Relaxed structures from a DFT study of the coincidence interface of Mo(110) with β-Si3N4(0001)

They can include metastable forms and reference structures, such as a clean host or a free molecule. Learned potentials proposed many of the starting structures, and made any amorphous part.

A slab (Mo90N64Si48), relaxed in r2SCAN with the first 43 atoms held:
202
Lattice="0 7.7175 0 -13.6428 0 0 0 0 36.7168" pbc="T T F"
N -2.222 1.027 15.424
N -11.528 1.501 15.391
N -6.637 1.457 15.45
N -4.761 5.199 15.424
Si -1.19 2.458 15.474
Si -4.013 3.615 15.539
N -9.056 4.964 15.458
N -13.46 5.405 15.479
Si -10.847 7.625 15.547
Si -8.401 1.647 15.572
N -2.261 3.848 15.574
Si -1.585 5.47 15.581
Si -7.99 6.338 15.59
N -9.079 0.025 15.687
Si -12.051 2.37 16.784
N -0.108 2.52 16.786
N -4.514 7.683 16.79
Si -2.784 0.249 16.869
Si -5.623 1.343 16.855
N -8.998 2.539 16.941
N -4.45 2.666 16.931
Si -9.538 4.213 16.946
Si -12.49 5.49 16.901
Si -5.174 6.053 16.867
N -11.335 4.028 16.955
N -6.905 6.34 16.979
N -11.491 6.929 16.994
N -2.109 6.243 17.099
Mo -10.009 7.399 18.743
Mo -0.08 2.378 18.843
Mo -10.734 2.497 18.846
Mo -8.019 2.453 18.81
Mo -2.741 2.454 18.834
Mo -3.559 5.166 18.848
Mo -7.267 7.608 18.822
Mo -5.392 2.705 18.913
Mo -6.336 5.132 18.933
Mo -0.84 5.131 18.864
Mo -12.633 7.645 18.865
Mo -1.683 7.586 18.984
Mo -4.545 7.692 19.044
Mo -11.814 4.852 19.114
Mo -9.017 5.067 19.178
N -2.412 3.808 6.435
N -9.1 0.031 6.648
N -1.879 0.227 6.742
N -11.56 1.44 6.83
N -6.643 1.448 6.838
N -9.152 4.948 6.843
N -4.892 5.226 6.827
Si -3.956 3.926 7.014
Si -10.789 0.061 7.08
Si -8.22 1.485 7.08
N -0.087 5.216 7.065
Si -8.271 6.266 7.086
Si -1.355 6.429 7.107
Si -0.992 3.72 7.188
N -4.596 0.028 8.172
Si -2.85 0.131 8.204
Si -5.611 1.455 8.171
Si -12.102 2.285 8.175
N -0.22 2.625 8.247
N -11.403 3.901 8.191
Si -9.634 4.084 8.198
Si -5.303 6.113 8.166
N -8.934 2.449 8.299
N -4.47 2.809 8.256
Si -12.443 5.281 8.314
N -7.09 6.368 8.308
N -11.388 6.701 8.285
N -2.236 6.224 8.537
N -9.126 0.027 9.696
N -2.279 1.005 9.657
N -11.677 1.433 9.688
N -6.598 1.496 9.704
Si -1.249 2.402 9.68
Si -4.069 3.68 9.717
N -2.272 3.825 9.684
N -9.123 4.885 9.721
N -4.859 5.259 9.701
Si -8.355 1.643 9.762
N -13.42 5.356 9.784
Si -1.567 5.428 9.849
Si -8.073 6.303 9.769
Si -10.897 7.576 9.767
N -4.569 0.005 11.13
Si -2.808 0.185 11.122
Si -5.608 1.43 11.133
Si -12.133 2.287 11.127
N -0.252 2.418 11.126
Si -5.299 6.115 11.134
N -8.874 2.478 11.192
N -4.538 2.832 11.163
N -11.398 3.89 11.164
Si -9.634 4.072 11.167
Si -12.433 5.313 11.208
N -7.072 6.308 11.191
N -11.372 6.726 11.203
N -2.061 6.305 11.254
N -2.284 1.024 12.57
N -11.61 1.449 12.567
N -6.602 1.467 12.588
Si -8.362 1.639 12.641
Si -1.236 2.441 12.576
Si -4.038 3.67 12.611
N -2.275 3.861 12.62
N -9.107 4.913 12.608
N -13.427 5.346 12.645
N -4.817 5.254 12.583
Si -10.847 7.579 12.641
N -9.09 0.032 12.66
Si -1.56 5.469 12.682
Si -8.047 6.324 12.651
N -4.565 0 14.044
Si -2.805 0.191 14.012
Si -5.609 1.426 14.022
Si -12.103 2.324 13.985
N -0.224 2.45 13.998
Si -5.285 6.102 14.026
N -8.863 2.484 14.083
N -4.524 2.81 14.052
N -11.38 3.933 14.08
Si -9.605 4.089 14.061
Si -12.423 5.352 14.067
N -7.044 6.315 14.086
N -2.078 6.306 14.114
N -11.358 6.758 14.097
Mo -11.743 1.154 21.022
Mo -9.004 1.204 21.045
Mo -1.759 3.778 21.041
Mo -6.291 1.24 21.121
Mo -3.561 1.248 21.095
Mo -0.847 1.193 21.145
Mo -12.665 3.71 21.131
Mo -4.477 3.811 21.122
Mo -13.57 6.316 21.084
Mo -2.666 6.339 21.117
Mo -10.837 6.35 21.128
Mo -5.401 6.362 21.122
Mo -9.905 3.724 21.188
Mo -7.19 3.774 21.169
Mo -8.093 6.413 21.166
Mo -13.575 2.465 23.331
Mo -10.84 2.467 23.346
Mo -5.377 2.491 23.346
Mo -2.657 2.497 23.344
Mo -0.838 5.05 23.333
Mo -3.564 5.065 23.342
Mo -12.654 7.617 23.346
Mo -9.942 7.635 23.341
Mo -7.208 7.64 23.337
Mo -1.745 7.631 23.33
Mo -8.105 2.481 23.36
Mo -11.759 5.053 23.35
Mo -9.031 5.061 23.37
Mo -6.298 5.061 23.359
Mo -4.473 7.64 23.355
Mo -11.756 1.194 25.572
Mo -9.021 1.2 25.586
Mo -6.296 1.205 25.584
Mo -3.562 1.203 25.572
Mo -0.837 1.2 25.567
Mo -12.661 3.77 25.575
Mo -9.935 3.767 25.578
Mo -7.202 3.777 25.586
Mo -4.474 3.777 25.584
Mo -1.745 3.771 25.57
Mo -13.574 6.342 25.572
Mo -10.842 6.346 25.587
Mo -8.116 6.347 25.589
Mo -2.654 6.346 25.576
Mo -5.383 6.355 25.583
Mo -13.573 2.483 27.815
Mo -10.845 2.488 27.824
Mo -8.118 2.485 27.824
Mo -5.383 2.484 27.822
Mo -2.655 2.483 27.817
Mo -11.755 5.055 27.819
Mo -9.024 5.061 27.829
Mo -6.295 5.056 27.827
Mo -3.566 5.057 27.819
Mo -0.838 5.057 27.82
Mo -12.665 7.632 27.819
Mo -9.939 7.63 27.822
Mo -7.205 7.633 27.827
Mo -4.478 7.629 27.821
Mo -1.75 7.63 27.818
Mo -11.757 1.199 29.945
Mo -9.026 1.203 29.946
Mo -6.295 1.197 29.946
Mo -3.564 1.201 29.944
Mo -0.839 1.201 29.946
Mo -12.661 3.772 29.948
Mo -9.939 3.769 29.948
Mo -7.204 3.774 29.945
Mo -4.471 3.773 29.947
Mo -1.745 3.773 29.939
Mo -13.575 6.342 29.942
Mo -10.847 6.347 29.947
Mo -8.12 6.342 29.947
Mo -5.384 6.343 29.943
Mo -2.655 6.346 29.944

A slab (Mo90N64Si48), relaxed in r2SCAN with the first 43 atoms held:
202
Lattice="0 7.7175 0 -13.6428 0 0 0 0 36.1523" pbc="T T F"
N -2.222 1.027 17.191
N -11.528 1.501 17.158
N -6.637 1.457 17.216
Si -1.19 2.458 17.241
N -9.056 4.964 17.224
N -4.761 5.199 17.19
N -13.46 5.405 17.245
Si -8.401 1.647 17.338
Si -4.013 3.615 17.305
N -2.261 3.848 17.34
Si -1.585 5.47 17.348
Si -10.847 7.625 17.314
Si -7.99 6.338 17.357
N -9.079 0.025 17.454
Si -2.784 0.249 18.635
Si -5.623 1.343 18.621
Si -12.051 2.37 18.551
N -0.108 2.52 18.553
Si -5.174 6.053 18.633
N -4.514 7.683 18.556
N -8.998 2.539 18.707
N -4.45 2.666 18.698
N -11.335 4.028 18.721
Si -9.538 4.213 18.713
Si -12.49 5.49 18.667
N -6.905 6.34 18.745
N -11.491 6.929 18.761
N -2.109 6.243 18.865
Mo -10.009 7.399 20.509
Mo -0.08 2.378 20.61
Mo -10.734 2.497 20.612
Mo -8.019 2.453 20.576
Mo -2.741 2.454 20.6
Mo -0.84 5.131 20.631
Mo -3.559 5.166 20.614
Mo -12.633 7.645 20.631
Mo -7.267 7.608 20.588
Mo -5.392 2.705 20.68
Mo -6.336 5.132 20.699
Mo -1.683 7.586 20.751
Mo -4.545 7.692 20.811
Mo -11.814 4.852 20.881
Mo -9.017 5.067 20.944
Mo -4.677 2.675 6.239
Mo -11.763 7.213 6.249
Mo -9.22 0.084 6.503
Mo -10.378 2.252 6.81
Mo -12.875 4.597 6.796
Mo -8.224 4.626 6.801
Mo -1.232 7.619 6.84
Mo -6.637 7.659 6.842
Mo -2.256 2.184 6.937
Mo -6.93 2.509 6.851
Mo -5.718 5.195 6.882
Mo -12.875 1.643 7.015
Mo -10.707 5.007 7.023
Mo -3.207 5.422 6.95
Mo -4.047 0.029 7.375
N -2.372 0.778 8.407
N -2.356 3.726 8.383
Si -4.131 3.459 8.522
N -6.854 1.346 8.619
N -11.518 1.538 8.641
Si -8.638 1.665 8.637
Si -0.668 3.285 8.639
Si -1.337 6.048 8.584
Si -7.997 6.417 8.648
Si -11.058 7.552 8.56
N -9.084 5.006 8.67
N -4.685 5.135 8.671
N -9.248 7.704 8.67
N -13.606 4.967 8.821
N -4.58 7.712 9.74
Si -2.793 0.241 10.009
Si -5.715 1.397 9.965
N -4.597 2.742 10.048
N -11.342 3.938 10.029
Si -5.288 6.074 9.996
Si -12.031 2.333 10.08
N -8.918 2.51 10.132
N -0.144 2.514 10.114
Si -9.592 4.11 10.062
Si -12.445 5.272 10.115
N -7.025 6.297 10.114
N -1.988 6.426 10.143
N -11.523 6.746 10.064
Si -4.05 3.662 11.449
N -2.287 3.882 11.406
N -9.114 0.011 11.475
N -2.318 1.087 11.457
N -11.588 1.445 11.505
N -6.624 1.425 11.469
Si -8.391 1.621 11.519
Si -1.226 2.476 11.467
N -9.11 4.926 11.525
N -4.792 5.272 11.465
Si -1.549 5.483 11.52
Si -8.048 6.321 11.53
Si -10.883 7.552 11.494
N -13.434 5.304 11.557
N -4.566 0.012 12.839
Si -2.806 0.208 12.9
Si -5.614 1.435 12.898
Si -12.115 2.286 12.925
N -0.244 2.426 12.917
N -4.553 2.844 12.91
N -11.389 3.893 12.944
Si -5.293 6.117 12.91
N -8.857 2.482 12.964
Si -9.623 4.075 12.954
Si -12.432 5.313 12.975
N -7.053 6.302 12.966
N -2.054 6.33 12.957
N -11.374 6.725 12.957
N -2.289 1.033 14.343
N -6.597 1.464 14.35
N -4.803 5.263 14.346
N -9.084 0.029 14.427
N -11.605 1.444 14.352
Si -8.362 1.638 14.409
Si -1.233 2.45 14.353
Si -4.037 3.672 14.368
N -2.277 3.868 14.365
N -9.1 4.915 14.387
N -13.432 5.354 14.406
Si -1.563 5.479 14.411
Si -8.039 6.324 14.421
Si -10.844 7.57 14.4
N -4.563 0.002 15.795
Si -2.802 0.189 15.784
Si -5.608 1.429 15.789
Si -12.103 2.325 15.76
N -8.861 2.483 15.85
N -0.225 2.454 15.769
N -4.524 2.815 15.81
N -11.383 3.934 15.845
Si -9.605 4.088 15.834
Si -12.427 5.356 15.833
Si -5.282 6.104 15.797
N -7.039 6.315 15.854
N -2.077 6.304 15.86
N -11.357 6.756 15.86
Mo -11.744 1.156 22.787
Mo -9 1.209 22.81
Mo -1.757 3.782 22.804
Mo -13.57 6.318 22.85
Mo -6.292 1.244 22.884
Mo -0.847 1.197 22.902
Mo -3.559 1.252 22.856
Mo -12.664 3.714 22.894
Mo -9.902 3.727 22.95
Mo -7.188 3.773 22.931
Mo -4.477 3.813 22.886
Mo -2.662 6.338 22.88
Mo -10.835 6.355 22.889
Mo -8.092 6.419 22.93
Mo -5.402 6.363 22.883
Mo -13.573 2.466 25.097
Mo -10.838 2.468 25.108
Mo -8.106 2.482 25.125
Mo -5.376 2.489 25.111
Mo -2.655 2.494 25.108
Mo -0.838 5.05 25.095
Mo -11.757 5.055 25.115
Mo -9.032 5.062 25.133
Mo -6.298 5.063 25.124
Mo -3.565 5.063 25.105
Mo -12.656 7.619 25.107
Mo -9.942 7.638 25.107
Mo -7.205 7.641 25.103
Mo -4.474 7.64 25.119
Mo -1.747 7.632 25.092
Mo -11.756 1.197 27.344
Mo -3.559 1.204 27.344
Mo -0.834 1.2 27.337
Mo -12.663 3.769 27.346
Mo -1.743 3.77 27.339
Mo -13.574 6.343 27.342
Mo -2.651 6.346 27.347
Mo -9.022 1.202 27.359
Mo -6.294 1.207 27.356
Mo -9.934 3.77 27.353
Mo -7.201 3.779 27.359
Mo -4.469 3.777 27.356
Mo -10.845 6.346 27.361
Mo -8.116 6.349 27.363
Mo -5.383 6.356 27.355
Mo -13.569 2.483 29.462
Mo -10.845 2.492 29.474
Mo -8.119 2.488 29.479
Mo -5.385 2.479 29.471
Mo -2.651 2.481 29.467
Mo -11.754 5.059 29.47
Mo -9.019 5.064 29.482
Mo -6.294 5.052 29.482
Mo -3.564 5.051 29.466
Mo -0.837 5.057 29.472
Mo -12.669 7.634 29.469
Mo -9.937 7.634 29.474
Mo -7.204 7.63 29.481
Mo -4.481 7.622 29.47
Mo -1.749 7.623 29.466

A periodic cell (Mo90N64Si48), relaxed in r2SCAN with the first 43 atoms held:
202
Lattice="0 7.7175 0 -13.6428 0 0 -1.589 -1.1952 25.0863" pbc="T T T"
Mo -8.42 0.877 0.826
Mo -11.044 1.122 0.948
Mo -5.678 1.086 0.905
Mo -12.134 3.573 0.927
Mo -6.43 3.648 0.893
Mo -1.152 3.65 0.917
Mo -9.145 3.692 0.929
Mo -12.894 6.326 0.947
Mo -1.97 6.361 0.931
Mo -3.803 3.9 0.997
Mo -4.747 6.327 1.016
Mo -0.094 1.064 1.068
Mo -2.956 1.17 1.127
Mo -10.225 6.047 1.198
Mo -7.428 6.262 1.261
N -2.222 1.027 22.594
N -11.528 1.501 22.561
N -6.637 1.457 22.619
Si -14.833 2.458 22.644
N -9.056 4.964 22.627
N -4.761 5.199 22.593
N -13.46 5.405 22.649
Si -10.847 -0.092 22.717
Si -8.401 1.647 22.742
Si -4.013 3.615 22.709
N -2.261 3.848 22.743
Si -1.585 5.47 22.751
Si -7.99 6.338 22.76
N -9.079 0.025 22.857
N -4.514 -0.034 23.959
Si -2.784 0.249 24.039
Si -5.623 1.343 24.024
Si -12.051 2.37 23.954
N -13.75 2.52 23.956
Si -5.174 6.053 24.037
N -8.998 2.539 24.11
N -4.45 2.666 24.101
N -11.335 4.028 24.124
Si -9.538 4.213 24.116
Si -12.49 5.49 24.07
N -6.905 6.34 24.148
N -11.491 -0.788 24.164
N -2.109 6.243 24.268
Mo -10.156 2.353 3.106
Mo -7.41 2.403 3.126
Mo -13.814 4.976 3.13
Mo -6.5 -0.106 3.245
Mo -12.903 2.393 3.225
Mo -4.699 2.437 3.202
Mo -1.972 2.447 3.182
Mo -11.078 4.908 3.214
Mo -2.884 5.008 3.206
Mo -11.984 7.512 3.172
Mo -1.076 7.538 3.201
Mo -9.248 7.551 3.21
Mo -3.808 7.557 3.208
Mo -8.315 4.922 3.272
Mo -5.593 4.97 3.251
Mo -13.803 1.113 5.418
Mo -11.071 1.099 5.426
Mo -8.355 1.108 5.416
Mo -5.609 1.119 5.418
Mo -2.881 1.119 5.44
Mo -11.994 3.663 5.421
Mo -9.252 3.66 5.42
Mo -6.513 3.676 5.439
Mo -3.783 3.692 5.442
Mo -1.068 3.696 5.438
Mo -10.172 6.246 5.43
Mo -12.894 6.25 5.417
Mo -7.435 6.253 5.448
Mo -4.705 6.26 5.446
Mo -1.971 6.259 5.441
Mo -9.249 -0.176 7.646
Mo -10.166 2.391 7.642
Mo -11.992 -0.178 7.653
Mo -6.517 -0.174 7.678
Mo -3.78 -0.169 7.674
Mo -1.071 -0.169 7.67
Mo -12.898 2.401 7.661
Mo -7.419 2.402 7.651
Mo -4.692 2.406 7.656
Mo -1.976 2.408 7.673
Mo -13.803 4.968 7.683
Mo -11.08 4.962 7.653
Mo -8.347 4.966 7.651
Mo -5.595 4.979 7.677
Mo -2.881 4.987 7.69
Mo -6.532 3.694 9.835
Mo -5.625 1.048 9.855
Mo -11.076 1.124 9.857
Mo -8.335 1.119 9.86
Mo -2.902 1.092 9.903
Mo -13.829 1.162 9.904
Mo -11.956 3.657 9.917
Mo -9.249 3.676 9.868
Mo -3.785 3.696 9.925
Mo -1.076 3.704 9.929
Mo -10.166 6.22 9.886
Mo -7.43 6.237 9.885
Mo -12.884 6.257 9.87
Mo -4.729 6.241 9.969
Mo -2 6.269 9.959
Mo -9.193 -0.156 11.937
Mo -4.755 2.425 11.903
Mo -12.021 -0.145 12.008
Mo -7.403 2.414 12.032
Mo -13.583 4.967 12.036
Mo -1.05 -0.178 12.081
Mo -10.198 2.343 12.128
Mo -12.892 2.36 12.125
Mo -8.31 4.84 12.087
Mo -10.969 5.027 12.14
Mo -6.49 -0.086 12.162
Mo -5.674 5.042 12.187
Mo -2.872 5.001 12.202
Mo -3.796 -0.064 12.3
Mo -2.073 2.281 12.26
N -2.352 0.68 13.67
N -11.553 1.409 13.881
N -2.363 3.643 13.896
N -6.795 1.326 13.984
Si -4.109 3.512 14.032
N -9.149 4.98 14.049
N -4.657 5.182 14.033
Si -1.344 6.104 14.001
Si -10.9 -0.307 14.109
Si -8.532 1.591 14.113
Si -14.307 3.351 14.128
Si -8.016 6.326 14.103
N -9.17 -0.047 14.193
N -13.666 5 14.325
N -4.597 0.013 15.242
Si -2.838 0.255 15.338
Si -5.704 1.397 15.364
Si -12.043 2.221 15.386
N -11.365 3.848 15.376
Si -9.615 4.071 15.433
Si -5.248 6.094 15.39
N -13.783 2.461 15.51
N -8.917 2.473 15.546
N -4.618 2.766 15.507
Si -12.44 5.211 15.547
N -7.008 6.257 15.516
N -2.033 6.439 15.531
N -11.453 6.652 15.56
N -2.327 1.085 16.815
N -2.276 3.879 16.814
N -9.098 -0.013 16.931
N -11.589 1.396 16.869
N -6.629 1.423 16.875
Si -8.385 1.603 16.948
Si -1.227 2.456 16.863
Si -4.045 3.668 16.886
N -9.115 4.896 16.906
N -4.771 5.278 16.872
Si -1.552 5.487 16.91
Si -8.039 6.289 16.938
Si -10.858 -0.201 16.957
N -13.434 5.295 16.979
N -4.567 0.014 18.266
Si -2.809 0.212 18.276
Si -5.615 1.432 18.301
Si -12.112 2.266 18.293
N -13.884 2.407 18.31
N -4.551 2.841 18.334
N -11.39 3.877 18.328
Si -9.624 4.063 18.348
Si -5.281 6.118 18.314
N -2.05 6.335 18.35
N -8.865 2.47 18.379
Si -12.435 5.297 18.393
N -7.047 6.278 18.372
N -11.368 6.703 18.403
N -2.288 1.032 19.732
N -11.603 1.439 19.741
Si -14.872 2.445 19.749
Si -10.841 -0.152 19.823
N -9.082 0.023 19.85
N -6.599 1.462 19.757
Si -8.362 1.632 19.822
Si -4.033 3.671 19.781
N -2.273 3.867 19.768
N -9.101 4.908 19.783
N -13.434 5.344 19.818
N -4.794 5.263 19.754
Si -1.564 5.481 19.807
Si -8.036 6.316 19.824
N -4.562 0.003 21.205
Si -2.801 0.191 21.177
Si -5.607 1.427 21.192
Si -12.102 2.321 21.153
N -13.867 2.449 21.17
N -4.522 2.813 21.22
N -11.382 3.932 21.244
Si -9.605 4.087 21.234
Si -12.428 5.352 21.239
Si -5.279 6.105 21.199
N -11.359 -0.965 21.277
N -8.862 2.483 21.258
N -7.037 6.31 21.259
N -2.075 6.305 21.26

A slab (Mo90N64Si48), relaxed in r2SCAN with the first 43 atoms held:
202
Lattice="0 7.7175 0 -13.6428 0 0 0 0 36.4111" pbc="T T F"
N -2.222 1.027 15.119
N -11.528 1.501 15.086
N -6.637 1.457 15.144
N -4.761 5.199 15.118
Si -1.19 2.458 15.169
Si -4.013 3.615 15.233
N -9.056 4.964 15.152
N -13.46 5.405 15.173
Si -10.847 7.625 15.242
Si -8.401 1.647 15.266
N -2.261 3.848 15.268
Si -1.585 5.47 15.276
Si -7.99 6.338 15.285
N -9.079 0.025 15.382
Si -5.623 1.343 16.549
Si -12.051 2.37 16.479
N -0.108 2.52 16.481
N -4.514 7.683 16.484
Si -2.784 0.249 16.563
N -8.998 2.539 16.635
N -4.45 2.666 16.626
N -11.335 4.028 16.649
Si -9.538 4.213 16.64
Si -12.49 5.49 16.595
Si -5.174 6.053 16.561
N -6.905 6.34 16.673
N -11.491 6.929 16.688
N -2.109 6.243 16.793
Mo -10.009 7.399 18.437
Mo -0.08 2.378 18.538
Mo -10.734 2.497 18.54
Mo -8.019 2.453 18.504
Mo -2.741 2.454 18.528
Mo -3.559 5.166 18.542
Mo -7.267 7.608 18.516
Mo -5.392 2.705 18.607
Mo -6.336 5.132 18.627
Mo -0.84 5.131 18.558
Mo -12.633 7.645 18.559
Mo -1.683 7.586 18.679
Mo -4.545 7.692 18.738
Mo -11.814 4.852 18.809
Mo -9.017 5.067 18.872
N -9.099 0.028 6.343
N -2.28 3.885 6.325
N -2.324 1.057 6.525
N -11.583 1.433 6.513
N -6.627 1.432 6.547
N -9.14 4.924 6.542
N -4.77 5.291 6.523
N -13.446 5.291 6.557
Si -10.799 0.06 6.775
Si -8.209 1.469 6.787
Si -1.471 2.392 6.761
Si -3.981 3.919 6.767
Si -1.387 5.32 6.783
Si -8.288 6.257 6.787
N -4.576 0.017 7.913
Si -2.825 0.199 7.884
Si -5.611 1.434 7.889
Si -12.111 2.278 7.869
N -11.395 3.88 7.918
Si -9.643 4.067 7.9
Si -12.431 5.297 7.9
Si -5.294 6.133 7.884
N -8.919 2.436 7.999
N -0.254 2.483 7.961
N -4.493 2.828 7.978
N -7.076 6.348 7.992
N -2.102 6.287 7.993
N -11.314 6.693 7.992
N -9.096 0.02 9.404
N -2.281 1.004 9.398
N -11.653 1.428 9.389
N -6.588 1.493 9.41
Si -1.241 2.423 9.431
Si -4.055 3.7 9.446
N -2.275 3.869 9.377
N -9.104 4.876 9.417
N -4.84 5.275 9.401
N -13.408 5.358 9.422
Si -8.349 1.637 9.466
Si -1.53 5.485 9.46
Si -8.061 6.292 9.466
Si -10.874 7.569 9.458
N -4.57 0.011 10.849
Si -2.813 0.195 10.836
Si -5.608 1.433 10.843
Si -12.11 2.286 10.82
N -0.237 2.437 10.846
Si -5.295 6.124 10.843
N -8.869 2.477 10.891
N -4.536 2.836 10.869
N -11.391 3.892 10.86
Si -9.631 4.074 10.861
Si -12.431 5.312 10.86
N -7.062 6.301 10.889
N -2.058 6.315 10.888
N -11.361 6.721 10.893
N -2.278 1.026 12.278
N -11.604 1.447 12.265
N -6.602 1.469 12.29
Si -8.365 1.638 12.34
Si -1.23 2.446 12.286
Si -4.032 3.673 12.317
N -2.273 3.864 12.311
N -9.103 4.912 12.304
N -4.807 5.258 12.282
N -13.426 5.353 12.312
Si -1.556 5.472 12.339
Si -8.045 6.323 12.347
Si -10.847 7.573 12.332
N -9.088 0.03 12.358
N -4.562 0.001 13.744
Si -2.801 0.187 13.712
Si -5.608 1.426 13.721
Si -12.098 2.325 13.679
N -0.22 2.453 13.7
N -4.522 2.81 13.749
Si -12.429 5.355 13.748
Si -5.283 6.105 13.725
N -8.865 2.484 13.78
N -11.383 3.935 13.771
Si -9.607 4.09 13.755
N -7.042 6.315 13.781
N -2.073 6.302 13.788
N -11.36 6.758 13.79
Mo -11.742 1.155 20.716
Mo -9.002 1.205 20.739
Mo -1.758 3.78 20.735
Mo -6.29 1.241 20.815
Mo -3.56 1.249 20.789
Mo -0.846 1.195 20.838
Mo -12.664 3.712 20.825
Mo -4.475 3.813 20.816
Mo -13.569 6.318 20.778
Mo -2.664 6.34 20.811
Mo -10.836 6.352 20.822
Mo -5.4 6.364 20.816
Mo -9.904 3.725 20.882
Mo -7.188 3.775 20.863
Mo -8.092 6.414 20.86
Mo -13.572 2.467 23.025
Mo -10.837 2.47 23.04
Mo -5.374 2.494 23.04
Mo -2.655 2.5 23.038
Mo -11.757 5.056 23.044
Mo -3.562 5.068 23.036
Mo -0.836 5.053 23.027
Mo -12.652 7.62 23.04
Mo -9.94 7.638 23.035
Mo -7.205 7.643 23.031
Mo -4.471 7.643 23.049
Mo -1.743 7.634 23.023
Mo -8.103 2.484 23.054
Mo -9.029 5.064 23.064
Mo -6.295 5.064 23.053
Mo -11.753 1.197 25.266
Mo -9.018 1.204 25.279
Mo -6.292 1.209 25.278
Mo -3.559 1.207 25.266
Mo -0.834 1.204 25.261
Mo -12.658 3.773 25.269
Mo -9.932 3.77 25.272
Mo -7.199 3.78 25.28
Mo -4.471 3.781 25.278
Mo -1.742 3.774 25.264
Mo -13.571 6.345 25.266
Mo -10.839 6.349 25.281
Mo -2.651 6.349 25.27
Mo -8.113 6.351 25.283
Mo -5.38 6.359 25.276
Mo -13.569 2.487 27.509
Mo -10.841 2.492 27.518
Mo -8.114 2.49 27.518
Mo -5.379 2.488 27.516
Mo -2.651 2.488 27.511
Mo -11.751 5.06 27.513
Mo -9.02 5.066 27.522
Mo -6.292 5.061 27.521
Mo -3.562 5.061 27.512
Mo -0.834 5.062 27.514
Mo -12.661 7.636 27.513
Mo -9.935 7.634 27.516
Mo -7.201 7.637 27.521
Mo -4.473 7.633 27.515
Mo -1.746 7.634 27.512
Mo -11.753 1.204 29.639
Mo -9.022 1.208 29.64
Mo -6.29 1.202 29.639
Mo -3.559 1.207 29.638
Mo -0.834 1.206 29.64
Mo -12.657 3.777 29.642
Mo -9.934 3.774 29.642
Mo -7.2 3.779 29.64
Mo -4.467 3.778 29.64
Mo -1.74 3.779 29.633
Mo -13.571 6.348 29.636
Mo -8.115 6.347 29.64
Mo -5.379 6.349 29.637
Mo -10.842 6.352 29.641
Mo -2.651 6.352 29.638
